Relaxed crystal structures

LiW3O9 (P-3m1), relaxed in r2SCAN:
{"group": "P-3m1", "cell": {"a": 5.396, "c": 6.604}, "sites": [["Li", "1a", 0, 0, 0], ["W", "1b", 0, 0, 0.5], ["W", "2d", "1/3", "2/3", 0.1698], ["O", "3e", 0.5, 0, 0], ["O", "6i", 0.1647, 0.8353, 0.3295]]}

TiNb3W2O7 (Pmmm), relaxed in r2SCAN:
{"group": "Pmmm", "cell": {"a": 4.208, "b": 4.248, "c": 8.375}, "sites": [["Ti", "1b", 0.5, 0, 0], ["Nb", "1e", 0, 0.5, 0], ["Nb", "2q", 0, 0, 0.286], ["W", "1d", 0.5, 0, 0.5], ["W", "1g", 0, 0.5, 0.5], ["O", "1a", 0, 0, 0], ["O", "1f", 0.5, 0.5, 0], ["O", "2s", 0.5, 0, 0.2495], ["O", "2r", 0, 0.5, 0.2526], ["O", "1h", 0.5, 0.5, 0.5]]}

KW4O8 (I4/m), relaxed in r2SCAN:
{"group": "I4/m", "cell": {"a": 10.082, "c": 2.889}, "sites": [["K", "2b", 0, 0, 0.5], ["W", "8h", 0.3334, 0.1832, 0], ["O", "8h", 0.1229, 0.1794, 0], ["O", "8h", 0.5413, 0.1667, 0]]}
